Relaxed structures: P63/mmc WSe2(0001) on F-43m AlP(110)

12 cells of WSe2(0001) on 5 of AlP(110), with [1-210] along [1-11]; the film is strained by −2.4% and −4.4% in the plane and +2.2% along its normal. The learned potential PET-MAD placed the film on the substrate, for up to three pairs of terminations. DFT then relaxed up to 6 Å on each side of the interface, with the rest of the substrate held and the rest of the film rigid, and the same atoms of each slab alone.

The interface (50 Al, 50 P, 96 Se and 48 W atoms), relaxed in r2SCAN+rVV10:
244
Lattice="-7.7267 5.4636 0 -3.8633 -10.9272 0 0 0 57.6" pbc="T T F"
P -3.868 -9.705 6.508
P -7.732 -4.241 6.508
P -3.868 -4.241 6.508
P -7.732 1.223 6.508
P -3.868 1.223 6.508
Al -5.799 -8.601 7.116
Al -9.663 -3.137 7.116
Al -5.799 -3.137 7.116
Al -1.936 -3.137 7.116
Al -5.799 2.326 7.116
Al -3.864 -10.924 8.53
Al -7.728 -5.461 8.53
Al -3.864 -5.461 8.53
Al -7.728 0.003 8.53
Al -3.864 0.003 8.53
P -5.797 -6.829 8.625
P -9.66 -1.365 8.625
P -5.797 -1.365 8.625
P -1.934 -1.365 8.625
P -5.797 4.099 8.625
P -3.863 -9.585 10.523
P -7.727 -4.122 10.523
P -3.863 -4.122 10.523
P -7.727 1.342 10.523
P -3.863 1.342 10.523
Al -5.794 -8.21 10.562
Al -9.657 -2.747 10.562
Al -5.794 -2.747 10.562
Al -1.93 -2.747 10.562
Al -5.794 2.717 10.562
P -5.795 -6.83 12.47
Al -7.727 -5.464 12.47
Al -3.863 -5.464 12.47
P -9.658 -1.366 12.47
P -5.795 -1.366 12.47
P -1.932 -1.366 12.47
Al -7.727 0 12.47
Al -3.863 0 12.47
Al 0 0 12.47
P -5.795 4.098 12.47
P -3.863 -9.561 14.402
Al -5.795 -8.195 14.402
P -7.727 -4.098 14.402
P -3.863 -4.098 14.402
Al -9.658 -2.732 14.402
Al -5.795 -2.732 14.402
Al -1.932 -2.732 14.402
P -7.727 1.366 14.402
P -3.863 1.366 14.402
Al -5.795 2.732 14.402
P -5.795 -6.83 16.333
Al -7.727 -5.464 16.333
Al -3.863 -5.464 16.333
P -9.658 -1.366 16.333
P -5.795 -1.366 16.333
P -1.932 -1.366 16.333
Al -7.727 0 16.333
Al -3.863 0 16.333
Al 0 0 16.333
P -5.795 4.098 16.333
P -3.863 -9.561 18.265
Al -5.795 -8.195 18.265
P -7.727 -4.098 18.265
P -3.863 -4.098 18.265
Al -9.658 -2.732 18.265
Al -5.795 -2.732 18.265
Al -1.932 -2.732 18.265
P -7.727 1.366 18.265
P -3.863 1.366 18.265
Al -5.795 2.732 18.265
P -5.795 -6.846 20.205
Al -7.729 -5.475 20.179
Al -3.861 -5.472 20.183
P -9.656 -1.386 20.211
P -5.794 -1.388 20.213
P -1.931 -1.39 20.215
Al -7.725 -0.009 20.182
Al -3.863 -0.011 20.181
P -5.795 4.072 20.216
Al -7.726 5.45 20.178
P -3.862 -9.549 22.113
P -7.727 -4.089 22.119
P -3.861 -4.088 22.126
P -7.727 1.37 22.128
P -3.863 1.372 22.124
Al -5.794 -8.183 22.186
Al -9.657 -2.717 22.199
Al -5.795 -2.721 22.2
Al -1.929 -2.718 22.208
Al -5.796 2.742 22.208
Al -7.725 -5.843 23.646
Al -7.726 5.095 23.647
Al -3.861 -5.843 23.654
Al -7.727 -0.384 23.66
Al -3.86 -0.382 23.655
P -5.792 -6.978 24.207
P -9.662 -1.514 24.224
P -5.793 -1.516 24.228
P -1.923 -1.502 24.228
P -5.798 3.969 24.221
Se -3.71 -8.624 27.503
Se -6.298 -6.802 27.546
Se -3.395 -5.434 27.509
Se -8.852 -4.982 27.512
Se -5.965 -3.621 27.521
Se -3.079 -2.254 27.522
Se -8.522 -1.799 27.523
Se -5.64 -0.423 27.537
Se -2.749 0.938 27.515
Se -8.21 1.389 27.501
Se -5.312 2.747 27.528
Se -7.89 4.581 27.509
W -4.777 -10.135 29.217
W -7.355 -8.32 29.239
W -4.456 -6.952 29.221
W -9.924 -6.496 29.219
W -7.033 -5.124 29.24
W -4.138 -3.764 29.23
W -9.608 -3.306 29.217
W -1.239 -2.398 29.211
W -6.703 -1.944 29.234
W -3.81 -0.575 29.232
W -9.284 -0.12 29.214
W -6.391 1.249 29.235
Se -3.708 -8.627 30.926
Se -6.28 -6.805 30.941
Se -3.383 -5.443 30.927
Se -8.868 -4.98 30.933
Se -5.96 -3.617 30.946
Se -3.06 -2.254 30.932
Se -8.541 -1.794 30.929
Se -5.639 -0.427 30.942
Se -2.735 0.932 30.937
Se -8.225 1.393 30.927
Se -5.322 2.761 30.941
Se -7.895 4.576 30.92
Se -4.776 -10.131 34.222
Se -7.352 -8.31 34.222
Se -4.455 -6.944 34.222
Se -9.928 -6.489 34.222
Se -7.03 -5.123 34.222
Se -4.133 -3.757 34.222
Se -9.606 -3.302 34.222
Se -1.235 -2.391 34.222
Se -6.708 -1.936 34.222
Se -3.811 -0.57 34.222
Se -9.284 -0.115 34.222
Se -6.386 1.251 34.222
W -3.708 -8.619 35.93
W -6.284 -6.798 35.93
W -3.386 -5.432 35.93
W -8.859 -4.976 35.93
W -5.962 -3.611 35.93
W -3.064 -2.245 35.93
W -8.537 -1.789 35.93
W -5.64 -0.423 35.93
W -2.743 0.943 35.93
W -8.216 1.398 35.93
W -5.318 2.764 35.93
W -7.894 4.585 35.93
Se -4.777 -10.131 37.638
Se -7.352 -8.31 37.638
Se -4.455 -6.944 37.638
Se -9.928 -6.488 37.638
Se -7.03 -5.123 37.638
Se -4.133 -3.757 37.638
Se -9.606 -3.301 37.638
Se -1.235 -2.391 37.638
Se -6.708 -1.935 37.638
Se -3.811 -0.57 37.638
Se -9.284 -0.114 37.638
Se -6.386 1.252 37.638
Se -3.701 -8.617 40.891
Se -6.276 -6.796 40.891
Se -3.379 -5.43 40.891
Se -8.852 -4.974 40.891
Se -5.954 -3.609 40.891
Se -3.057 -2.243 40.891
Se -8.53 -1.787 40.891
Se -5.632 -0.421 40.891
Se -2.735 0.945 40.891
Se -8.208 1.4 40.891
Se -5.31 2.766 40.891
Se -7.886 4.587 40.891
W -4.769 -10.129 42.598
W -7.345 -8.308 42.598
W -4.447 -6.942 42.598
W -9.92 -6.486 42.598
W -7.023 -5.12 42.598
W -4.125 -3.755 42.598
W -9.598 -3.299 42.598
W -1.228 -2.389 42.598
W -6.701 -1.933 42.598
W -3.803 -0.567 42.598
W -9.277 -0.112 42.598
W -6.379 1.254 42.598
Se -3.699 -8.617 44.306
Se -6.275 -6.796 44.306
Se -3.377 -5.43 44.306
Se -8.85 -4.975 44.306
Se -5.953 -3.609 44.306
Se -3.055 -2.243 44.306
Se -8.528 -1.788 44.306
Se -5.631 -0.422 44.306
Se -2.733 0.944 44.306
Se -8.207 1.4 44.306
Se -5.309 2.765 44.306
Se -7.885 4.587 44.306
Se -4.77 -10.148 47.644
Se -7.345 -8.327 47.644
Se -4.448 -6.961 47.644
Se -9.921 -6.506 47.644
Se -7.023 -5.14 47.644
Se -4.126 -3.774 47.644
Se -9.599 -3.319 47.644
Se -1.228 -2.408 47.644
Se -6.701 -1.953 47.644
Se -3.804 -0.587 47.644
Se -9.277 -0.132 47.644
Se -6.38 1.234 47.644
W -3.702 -8.635 49.349
W -6.278 -6.814 49.349
W -3.38 -5.448 49.349
W -8.853 -4.993 49.349
W -5.955 -3.627 49.349
W -3.058 -2.261 49.349
W -8.531 -1.806 49.349
W -5.634 -0.44 49.349
W -2.736 0.926 49.349
W -8.209 1.381 49.349
W -5.312 2.747 49.349
W -7.887 4.569 49.349
Se -4.768 -10.148 51.06
Se -7.343 -8.327 51.06
Se -4.446 -6.961 51.06
Se -9.919 -6.505 51.06
Se -7.021 -5.139 51.06
Se -4.124 -3.774 51.06
Se -9.597 -3.318 51.06
Se -1.226 -2.408 51.06
Se -6.699 -1.952 51.06
Se -3.802 -0.587 51.06
Se -9.275 -0.131 51.06
Se -6.377 1.235 51.06

The strained slab of P63/mmc WSe2(0001) alone (96 Se and 48 W atoms), relaxed in r2SCAN+rVV10:
144
Lattice="-7.7267 5.4636 0 -3.8633 -10.9272 0 0 0 38.4" pbc="T T F"
Se -3.707 -8.63 7.421
Se -6.282 -6.809 7.421
Se -3.385 -5.442 7.421
Se -8.858 -4.987 7.421
Se -5.96 -3.621 7.421
Se -3.063 -2.256 7.421
Se -8.536 -1.8 7.421
Se -5.638 -0.434 7.421
Se -2.741 0.932 7.421
Se -8.214 1.387 7.421
Se -5.316 2.753 7.421
Se -7.892 4.574 7.421
W -4.775 -10.141 9.127
W -7.35 -8.32 9.127
W -4.453 -6.954 9.127
W -9.926 -6.499 9.127
W -7.029 -5.133 9.127
W -4.131 -3.767 9.127
W -9.604 -3.312 9.127
W -1.234 -2.401 9.127
W -6.707 -1.946 9.127
W -3.809 -0.58 9.127
W -9.282 -0.125 9.127
W -6.385 1.241 9.127
Se -3.706 -8.63 10.836
Se -6.282 -6.809 10.836
Se -3.384 -5.443 10.835
Se -8.857 -4.987 10.836
Se -5.96 -3.622 10.836
Se -3.062 -2.255 10.836
Se -8.535 -1.8 10.836
Se -5.638 -0.434 10.836
Se -2.74 0.931 10.835
Se -8.213 1.387 10.836
Se -5.316 2.752 10.836
Se -7.892 4.574 10.836
Se -4.792 -10.156 14.16
Se -7.368 -8.335 14.16
Se -4.47 -6.969 14.16
Se -9.943 -6.514 14.16
Se -7.046 -5.148 14.16
Se -4.148 -3.782 14.16
Se -9.621 -3.327 14.16
Se -1.25 -2.416 14.16
Se -6.724 -1.961 14.16
Se -3.826 -0.595 14.16
Se -9.299 -0.14 14.16
Se -6.402 1.226 14.16
W -3.724 -8.644 15.868
W -6.299 -6.823 15.868
W -3.402 -5.457 15.868
W -8.875 -5.002 15.868
W -5.977 -3.636 15.868
W -3.08 -2.27 15.868
W -8.553 -1.815 15.868
W -5.655 -0.449 15.868
W -2.758 0.917 15.868
W -8.231 1.373 15.868
W -5.334 2.738 15.868
W -7.909 4.56 15.868
Se -4.792 -10.156 17.575
Se -7.368 -8.335 17.575
Se -4.47 -6.969 17.575
Se -9.943 -6.514 17.575
Se -7.046 -5.148 17.575
Se -4.148 -3.782 17.575
Se -9.621 -3.327 17.575
Se -1.251 -2.416 17.575
Se -6.724 -1.961 17.575
Se -3.826 -0.595 17.575
Se -9.299 -0.139 17.575
Se -6.402 1.226 17.575
Se -3.716 -8.642 20.828
Se -6.292 -6.821 20.828
Se -3.394 -5.455 20.828
Se -8.867 -5 20.828
Se -5.97 -3.634 20.828
Se -3.072 -2.268 20.828
Se -8.545 -1.812 20.828
Se -5.648 -0.447 20.828
Se -2.75 0.919 20.828
Se -8.223 1.375 20.828
Se -5.326 2.74 20.828
Se -7.901 4.562 20.828
W -4.785 -10.154 22.535
W -7.36 -8.333 22.535
W -4.463 -6.967 22.535
W -9.936 -6.511 22.535
W -7.038 -5.146 22.535
W -4.141 -3.78 22.535
W -9.614 -3.324 22.535
W -1.243 -2.414 22.535
W -6.716 -1.959 22.535
W -3.819 -0.593 22.535
W -9.292 -0.137 22.535
W -6.395 1.229 22.535
Se -3.715 -8.642 24.243
Se -6.29 -6.821 24.243
Se -3.393 -5.455 24.243
Se -8.866 -5 24.243
Se -5.968 -3.634 24.243
Se -3.071 -2.268 24.243
Se -8.544 -1.813 24.243
Se -5.646 -0.447 24.243
Se -2.749 0.919 24.243
Se -8.222 1.374 24.243
Se -5.324 2.74 24.243
Se -7.9 4.561 24.243
Se -4.785 -10.173 27.582
Se -7.361 -8.352 27.582
Se -4.463 -6.986 27.582
Se -9.936 -6.531 27.582
Se -7.039 -5.165 27.582
Se -4.141 -3.799 27.582
Se -9.614 -3.344 27.582
Se -1.244 -2.433 27.582
Se -6.717 -1.978 27.582
Se -3.819 -0.612 27.582
Se -9.293 -0.157 27.582
Se -6.395 1.209 27.582
W -3.717 -8.66 29.287
W -6.293 -6.839 29.287
W -3.396 -5.473 29.287
W -8.869 -5.018 29.287
W -5.971 -3.652 29.287
W -3.074 -2.286 29.287
W -8.547 -1.831 29.287
W -5.649 -0.465 29.287
W -2.752 0.901 29.287
W -8.225 1.356 29.287
W -5.327 2.722 29.287
W -7.903 4.543 29.287
Se -4.783 -10.173 30.997
Se -7.359 -8.352 30.997
Se -4.461 -6.986 30.997
Se -9.934 -6.531 30.997
Se -7.037 -5.165 30.997
Se -4.139 -3.799 30.997
Se -9.612 -3.344 30.997
Se -1.242 -2.433 30.997
Se -6.715 -1.978 30.997
Se -3.817 -0.612 30.997
Se -9.29 -0.156 30.997
Se -6.393 1.209 30.997
